Relaxed structures from a DFT study of interstitial B at the Lomer edge dislocation in Si (Fd-3m)

They can include metastable forms and reference structures, such as a clean host or a free molecule. Learned potentials proposed many of the starting structures, and made any amorphous part.

The defect in the dipole's cell (BSi560, net moment 1 μB), relaxed in r2SCAN:
561
Lattice="19.118 -19.3038 -1.9265 19.1181 19.3038 1.9234 0 0 15.3992" pbc="T T T"
Si 19.189 -17.247 -0.001
Si 21.207 -15.865 -0.002
Si 17.377 -15.841 -0.001
Si 15.894 -11.672 -0.002
Si 19.625 -11.734 -0.003
Si 23.465 -11.731 -0.004
Si 12.114 -11.566 0.003
Si 25.447 -10.37 -0.004
Si 14.042 -10.297 0
Si 17.785 -10.307 -0.003
Si 21.55 -10.339 -0.004
Si 8.272 -6.472 0.001
Si 12.114 -6.473 -0.001
Si 15.831 -6.303 -0.002
Si 19.55 -6.165 0.001
Si 23.402 -6.162 -0.007
Si 31.298 -6.07 -0.017
Si 27.36 -6.048 -0.007
Si 10.194 -5.238 0
Si 6.489 -5.021 0.001
Si 13.899 -5.022 -0.002
Si 17.586 -4.804 -0.003
Si 21.419 -4.769 0.004
Si 25.295 -4.745 -0.007
Si 33.341 -4.745 -0.005
Si 29.349 -4.626 -0.029
Si 9.001 -1.244 -0.001
Si 11.383 -1.245 -0.001
Si 5.407 -0.764 0
Si 14.975 -0.762 -0.004
Si 1.536 -0.707 0.001
Si 18.848 -0.697 -0.006
Si 22.726 -0.651 -0.019
Si 35.9 -0.666 -0.002
Si 26.664 -0.556 0.018
Si 31.959 -0.547 -0.003
Si 24.515 0.796 0.091
Si 27.181 -2.032 1.832
Si 18.843 -18.592 1.924
Si 17.57 -14.484 1.923
Si 21.387 -14.494 1.922
Si 19.524 -13.104 1.922
Si 23.389 -13.134 1.921
Si 15.82 -12.988 1.922
Si 10.188 -9.016 1.926
Si 14.049 -9.009 1.924
Si 17.793 -8.967 1.923
Si 21.557 -8.946 1.921
Si 25.454 -8.935 1.92
Si 29.32 -8.94 1.919
Si 8.259 -7.747 1.927
Si 12.123 -7.749 1.925
Si 15.896 -7.617 1.923
Si 23.478 -7.562 1.92
Si 19.641 -7.539 1.923
Si 27.389 -7.496 1.917
Si 10.195 -3.992 1.925
Si 6.582 -3.72 1.926
Si 13.808 -3.719 1.922
Si 17.402 -3.444 1.921
Si 21.26 -3.379 1.933
Si 25.19 -3.344 1.916
Si 33.474 -3.35 1.922
Si 29.383 -3.194 1.885
Si 8.505 -2.478 1.924
Si 11.884 -2.477 1.924
Si 4.985 -2.097 1.926
Si 15.405 -2.092 1.922
Si 19.213 -2.028 1.924
Si 35.572 -2.022 1.923
Si 23.099 -1.932 1.94
Si 31.581 -1.91 1.916
Si 7.932 1.895 1.924
Si 12.438 1.895 1.923
Si 3.93 2.023 1.925
Si 16.432 2.032 1.919
Si 20.276 2.098 1.904
Si 34.506 2.098 1.925
Si 27.575 2.416 1.942
Si 30.983 2.473 1.93
Si 10.184 3.109 1.924
Si 6.036 3.343 1.924
Si 14.329 3.346 1.922
Si 18.264 3.46 1.919
Si 22.071 3.529 1.901
Si 32.908 3.721 1.924
Si 29.262 3.954 1.938
Si 8.253 7.48 1.923
Si 12.127 7.477 1.922
Si 16.03 7.572 1.922
Si 19.855 7.588 1.916
Si 23.603 7.623 1.927
Si 27.366 7.739 1.926
Si 10.193 8.918 1.921
Si 14.054 8.929 1.922
Si 17.938 8.973 1.921
Si 21.716 8.989 1.925
Si 25.449 9.01 1.926
Si 29.303 9.005 1.925
Si 23.68 12.996 1.925
Si 16.113 13.137 1.924
Si 19.976 13.111 1.925
Si 18.113 14.499 1.925
Si 21.927 14.49 1.925
Si 25.651 3.674 1.958
Si 23.977 2.108 2.063
Si 19.186 -17.247 3.848
Si 21.205 -15.865 3.847
Si 17.373 -15.842 3.847
Si 15.893 -11.674 3.847
Si 19.626 -11.735 3.846
Si 23.466 -11.731 3.846
Si 12.115 -11.565 3.847
Si 25.448 -10.37 3.846
Si 14.042 -10.297 3.847
Si 17.785 -10.308 3.846
Si 21.551 -10.34 3.845
Si 12.117 -6.472 3.849
Si 15.837 -6.3 3.847
Si 19.559 -6.161 3.846
Si 23.42 -6.155 3.842
Si 27.379 -6.054 3.841
Si 31.3 -6.064 3.847
Si 13.904 -5.02 3.848
Si 17.595 -4.801 3.845
Si 21.435 -4.769 3.843
Si 25.33 -4.749 3.84
Si 33.347 -4.746 3.849
Si 9.001 -1.244 3.849
Si 11.382 -1.245 3.849
Si 14.965 -0.761 3.847
Si 18.817 -0.687 3.843
Si 35.9 -0.668 3.848
Si 22.674 -0.423 3.761
Si 7.542 0.545 3.85
Si 12.832 0.547 3.849
Si 16.76 0.686 3.847
Si 20.578 0.785 3.848
Si 34.086 0.758 3.848
Si 28.113 1.15 3.844
Si 10.185 4.57 3.849
Si 6.162 4.741 3.848
Si 14.205 4.742 3.848
Si 18.087 4.825 3.847
Si 21.865 4.865 3.841
Si 33.008 5.025 3.847
Si 8.225 6.034 3.848
Si 12.146 6.033 3.848
Si 16.092 6.176 3.849
Si 19.936 6.236 3.844
Si 31.212 6.457 3.85
Si 14.063 10.359 3.848
Si 17.949 10.356 3.85
Si 16.035 11.737 3.849
Si 23.61 11.683 3.85
Si 12.142 11.802 3.845
Si 20.308 17.252 3.849
Si 8.274 -6.471 3.851
Si 10.196 -5.238 3.85
Si 6.491 -5.021 3.851
Si 29.354 -4.61 3.85
Si 27.039 -0.906 3.853
Si 5.408 -0.764 3.85
Si 1.537 -0.707 3.851
Si 31.953 -0.561 3.851
Si 3.599 0.669 3.85
B 23.912 1.219 3.85
Si 30.499 1.233 3.855
Si 25.589 5.011 3.856
Si 29.285 5.218 3.851
Si 23.664 6.31 3.853
Si 27.374 6.466 3.852
Si 21.72 10.323 3.85
Si 25.452 10.294 3.851
Si 19.877 11.745 3.85
Si 22.117 15.846 3.85
Si 18.294 15.868 3.85
Si 25.02 -0.116 4.72
Si 23.851 2.173 5.63
Si 21.351 -3.323 5.718
Si 23.273 -1.852 5.71
Si 25.614 3.652 5.744
Si 18.844 -18.591 5.774
Si 17.57 -14.484 5.771
Si 21.387 -14.494 5.772
Si 19.523 -13.104 5.771
Si 23.389 -13.134 5.771
Si 15.817 -12.989 5.772
Si 10.19 -9.015 5.775
Si 14.05 -9.009 5.771
Si 17.793 -8.968 5.769
Si 21.559 -8.945 5.767
Si 25.455 -8.935 5.771
Si 29.319 -8.938 5.774
Si 8.261 -7.747 5.776
Si 12.125 -7.749 5.774
Si 15.897 -7.617 5.77
Si 23.481 -7.561 5.767
Si 19.642 -7.541 5.764
Si 27.388 -7.493 5.773
Si 10.202 -3.991 5.775
Si 6.586 -3.721 5.776
Si 13.819 -3.717 5.773
Si 17.431 -3.437 5.766
Si 25.276 -3.384 5.781
Si 33.49 -3.353 5.778
Si 29.439 -3.225 5.833
Si 8.51 -2.479 5.775
Si 11.892 -2.475 5.774
Si 4.989 -2.098 5.776
Si 15.422 -2.091 5.77
Si 19.253 -2.019 5.758
Si 35.58 -2.023 5.775
Si 31.603 -1.916 5.786
Si 7.931 1.896 5.774
Si 12.434 1.896 5.774
Si 3.929 2.023 5.775
Si 16.422 2.032 5.775
Si 20.254 2.104 5.79
Si 34.499 2.099 5.771
Si 27.549 2.398 5.754
Si 30.972 2.479 5.773
Si 10.182 3.109 5.774
Si 6.035 3.343 5.774
Si 14.323 3.347 5.776
Si 18.247 3.462 5.777
Si 21.993 3.6 5.823
Si 32.9 3.724 5.771
Si 29.236 3.947 5.76
Si 8.254 7.48 5.773
Si 12.127 7.478 5.774
Si 16.03 7.573 5.776
Si 19.857 7.586 5.78
Si 23.601 7.625 5.776
Si 27.367 7.74 5.776
Si 10.194 8.92 5.774
Si 14.054 8.93 5.776
Si 17.94 8.972 5.778
Si 21.715 8.99 5.777
Si 25.448 9.01 5.776
Si 29.303 9.006 5.775
Si 23.681 12.995 5.775
Si 16.117 13.135 5.776
Si 19.978 13.11 5.776
Si 18.116 14.499 5.776
Si 21.929 14.49 5.775
Si 27.286 -2.066 5.858
Si 24.537 0.792 7.544
Si 19.193 -17.247 7.698
Si 21.209 -15.864 7.697
Si 17.383 -15.84 7.698
Si 15.893 -11.674 7.696
Si 19.626 -11.734 7.694
Si 23.466 -11.731 7.695
Si 12.112 -11.57 7.69
Si 25.448 -10.37 7.696
Si 14.039 -10.3 7.693
Si 17.784 -10.308 7.693
Si 21.55 -10.339 7.692
Si 8.276 -6.472 7.701
Si 12.118 -6.474 7.699
Si 15.839 -6.301 7.693
Si 23.417 -6.159 7.692
Si 19.573 -6.145 7.67
Si 27.381 -6.062 7.71
Si 31.313 -6.082 7.723
Si 10.198 -5.238 7.699
Si 6.493 -5.022 7.701
Si 13.905 -5.022 7.697
Si 17.598 -4.801 7.689
Si 25.328 -4.762 7.707
Si 21.453 -4.742 7.652
Si 33.349 -4.747 7.706
Si 29.372 -4.646 7.743
Si 9.004 -1.243 7.698
Si 11.386 -1.245 7.699
Si 5.408 -0.764 7.7
Si 14.98 -0.761 7.695
Si 1.537 -0.707 7.701
Si 18.86 -0.691 7.687
Si 35.901 -0.666 7.699
Si 22.735 -0.627 7.686
Si 26.678 -0.581 7.663
Si 31.961 -0.548 7.703
Si 7.543 0.545 7.699
Si 12.841 0.546 7.697
Si 3.6 0.669 7.7
Si 16.786 0.677 7.695
Si 20.667 0.737 7.692
Si 34.091 0.766 7.7
Si 28.11 1.225 7.7
Si 30.493 1.236 7.695
Si 10.185 4.57 7.699
Si 6.162 4.741 7.698
Si 14.205 4.743 7.702
Si 18.087 4.824 7.707
Si 25.568 4.977 7.671
Si 33.006 5.024 7.696
Si 29.279 5.21 7.681
Si 8.225 6.034 7.699
Si 12.146 6.034 7.701
Si 16.092 6.175 7.704
Si 19.925 6.247 7.725
Si 23.667 6.313 7.701
Si 27.355 6.441 7.686
Si 31.205 6.453 7.688
Si 21.721 10.324 7.702
Si 25.453 10.295 7.701
Si 14.063 10.359 7.703
Si 17.95 10.356 7.705
Si 16.035 11.738 7.703
Si 19.877 11.745 7.702
Si 23.611 11.684 7.701
Si 12.143 11.802 7.705
Si 22.121 15.845 7.7
Si 18.301 15.868 7.701
Si 20.313 17.252 7.699
Si 21.857 4.89 7.752
Si 18.845 -18.591 9.624
Si 17.575 -14.482 9.622
Si 21.389 -14.493 9.622
Si 19.527 -13.102 9.62
Si 23.391 -13.134 9.621
Si 15.823 -12.987 9.622
Si 10.185 -9.027 9.623
Si 14.047 -9.015 9.62
Si 17.797 -8.961 9.611
Si 21.554 -8.946 9.617
Si 25.451 -8.937 9.623
Si 29.319 -8.941 9.629
Si 12.12 -7.756 9.622
Si 8.263 -7.747 9.626
Si 15.894 -7.62 9.617
Si 23.475 -7.564 9.617
Si 19.646 -7.529 9.601
Si 27.386 -7.5 9.631
Si 10.194 -3.992 9.624
Si 6.583 -3.719 9.625
Si 13.807 -3.721 9.622
Si 17.398 -3.448 9.616
Si 21.236 -3.414 9.604
Si 25.177 -3.344 9.617
Si 33.465 -3.343 9.626
Si 29.326 -3.129 9.627
Si 8.506 -2.476 9.623
Si 11.884 -2.478 9.624
Si 4.985 -2.097 9.626
Si 15.405 -2.095 9.62
Si 19.211 -2.039 9.611
Si 23.077 -1.995 9.601
Si 35.568 -2.019 9.624
Si 27.068 -1.898 9.617
Si 31.568 -1.9 9.627
Si 7.934 1.895 9.624
Si 12.446 1.894 9.623
Si 3.932 2.023 9.624
Si 16.448 2.026 9.622
Si 20.308 2.067 9.621
Si 24.089 2.085 9.56
Si 34.515 2.101 9.623
Si 27.604 2.465 9.619
Si 30.991 2.474 9.62
Si 10.188 3.108 9.623
Si 6.038 3.343 9.623
Si 14.339 3.343 9.624
Si 18.289 3.444 9.624
Si 22.115 3.479 9.627
Si 25.681 3.713 9.621
Si 32.914 3.721 9.621
Si 29.294 3.981 9.619
Si 8.254 7.48 9.624
Si 12.127 7.479 9.626
Si 16.03 7.573 9.63
Si 19.853 7.594 9.647
Si 23.609 7.625 9.626
Si 27.362 7.726 9.612
Si 10.193 8.919 9.627
Si 14.054 8.93 9.63
Si 17.936 8.978 9.638
Si 21.719 8.988 9.627
Si 25.453 9.011 9.626
Si 29.298 8.997 9.617
Si 23.683 12.996 9.626
Si 16.118 13.137 9.629
Si 19.98 13.111 9.627
Si 18.117 14.499 9.627
Si 21.931 14.49 9.626
Si 19.193 -17.247 11.548
Si 21.21 -15.864 11.547
Si 17.384 -15.839 11.547
Si 15.897 -11.669 11.545
Si 19.625 -11.734 11.545
Si 23.464 -11.731 11.545
Si 25.446 -10.372 11.546
Si 14.042 -10.298 11.549
Si 17.789 -10.3 11.541
Si 21.548 -10.339 11.543
Si 12.111 -6.477 11.546
Si 15.828 -6.306 11.544
Si 19.541 -6.178 11.538
Si 23.401 -6.161 11.542
Si 27.355 -6.041 11.548
Si 10.193 -5.239 11.549
Si 6.49 -5.021 11.55
Si 13.897 -5.025 11.546
Si 17.583 -4.808 11.541
Si 21.406 -4.788 11.534
Si 25.295 -4.739 11.544
Si 9.002 -1.243 11.548
Si 11.384 -1.245 11.549
Si 14.978 -0.763 11.545
Si 18.853 -0.701 11.54
Si 22.731 -0.658 11.533
Si 35.9 -0.665 11.548
Si 26.658 -0.549 11.546
Si 31.957 -0.546 11.549
Si 7.542 0.545 11.549
Si 12.841 0.544 11.547
Si 3.6 0.67 11.55
Si 16.786 0.671 11.545
Si 20.666 0.72 11.541
Si 24.529 0.783 11.538
Si 34.091 0.767 11.548
Si 28.114 1.241 11.547
Si 30.497 1.243 11.548
Si 10.189 4.569 11.548
Si 6.164 4.741 11.548
Si 14.215 4.739 11.549
Si 18.107 4.811 11.549
Si 25.597 5.015 11.547
Si 33.012 5.025 11.546
Si 29.302 5.228 11.546
Si 8.227 6.032 11.548
Si 12.152 6.03 11.549
Si 16.107 6.166 11.55
Si 27.382 6.464 11.548
Si 31.223 6.466 11.546
Si 22.117 15.847 11.55
Si 20.307 17.253 11.549
Si 12.116 -11.568 11.553
Si 8.272 -6.472 11.551
Si 31.28 -6.046 11.551
Si 33.334 -4.738 11.551
Si 29.319 -4.582 11.552
Si 5.408 -0.764 11.55
Si 1.536 -0.707 11.55
Si 21.919 4.822 11.554
Si 19.968 6.205 11.555
Si 23.676 6.313 11.552
Si 21.724 10.323 11.552
Si 25.457 10.294 11.551
Si 14.067 10.354 11.56
Si 17.946 10.365 11.557
Si 16.032 11.742 11.556
Si 19.88 11.745 11.552
Si 23.614 11.683 11.551
Si 12.148 11.791 11.568
Si 18.291 15.871 11.551
Si 18.844 -18.591 13.473
Si 17.572 -14.483 13.473
Si 21.388 -14.493 13.472
Si 19.524 -13.102 13.471
Si 23.389 -13.134 13.471
Si 15.822 -12.986 13.471
Si 10.188 -9.017 13.475
Si 14.047 -9.011 13.474
Si 17.791 -8.967 13.472
Si 21.552 -8.948 13.469
Si 25.448 -8.935 13.469
Si 29.314 -8.936 13.47
Si 8.26 -7.747 13.476
Si 12.123 -7.75 13.474
Si 15.894 -7.618 13.472
Si 23.47 -7.565 13.467
Si 19.638 -7.54 13.471
Si 27.378 -7.491 13.469
Si 10.192 -3.993 13.474
Si 6.582 -3.72 13.475
Si 13.804 -3.722 13.471
Si 17.392 -3.452 13.468
Si 21.226 -3.419 13.463
Si 25.166 -3.344 13.469
Si 33.462 -3.341 13.474
Si 29.317 -3.122 13.476
Si 8.504 -2.477 13.473
Si 11.881 -2.478 13.474
Si 4.984 -2.097 13.475
Si 15.402 -2.096 13.47
Si 19.203 -2.042 13.468
Si 23.07 -2.005 13.46
Si 35.567 -2.019 13.473
Si 27.054 -1.893 13.478
Si 31.565 -1.898 13.474
Si 7.934 1.895 13.474
Si 12.446 1.894 13.472
Si 3.932 2.023 13.474
Si 16.448 2.024 13.47
Si 20.308 2.061 13.468
Si 24.106 2.093 13.505
Si 34.516 2.101 13.472
Si 27.612 2.47 13.474
Si 30.995 2.475 13.475
Si 10.189 3.108 13.473
Si 6.038 3.343 13.473
Si 14.341 3.342 13.473
Si 18.289 3.441 13.472
Si 22.119 3.469 13.48
Si 25.695 3.722 13.48
Si 32.917 3.723 13.473
Si 29.301 3.985 13.475
Si 8.253 7.478 13.474
Si 12.129 7.475 13.475
Si 16.037 7.566 13.473
Si 19.862 7.583 13.468
Si 23.611 7.623 13.477
Si 27.368 7.729 13.482
Si 10.194 8.915 13.476
Si 14.062 8.919 13.476
Si 17.943 8.97 13.472
Si 21.722 8.986 13.476
Si 25.456 9.01 13.476
Si 29.302 9 13.477
Si 23.68 12.997 13.474
Si 16.107 13.144 13.477
Si 19.975 13.113 13.476
Si 18.111 14.501 13.475
Si 21.927 14.491 13.475
Si 7.542 0.545 15.399
Si 12.839 0.545 15.398
Si 3.599 0.669 15.399
Si 16.781 0.675 15.396
Si 20.657 0.727 15.399
Si 34.091 0.766 15.397
Si 28.115 1.234 15.397
Si 30.497 1.24 15.401
Si 10.187 4.569 15.398
Si 6.162 4.74 15.398
Si 14.21 4.741 15.396
Si 18.096 4.819 15.391
Si 21.888 4.853 15.381
Si 25.584 4.989 15.426
Si 33.011 5.025 15.399
Si 29.29 5.213 15.413
Si 8.225 6.032 15.398
Si 12.149 6.03 15.398
Si 16.1 6.17 15.397
Si 19.948 6.225 15.389
Si 23.674 6.309 15.403
Si 27.369 6.449 15.41
Si 31.213 6.457 15.405
Si 21.721 10.324 15.399
Si 25.453 10.294 15.4
Si 14.063 10.356 15.393
Si 17.948 10.358 15.396
Si 16.032 11.738 15.397
Si 19.877 11.745 15.399
Si 23.611 11.684 15.399
Si 12.143 11.797 15.39
Si 22.116 15.846 15.399
Si 18.29 15.871 15.4
Si 20.306 17.253 15.399
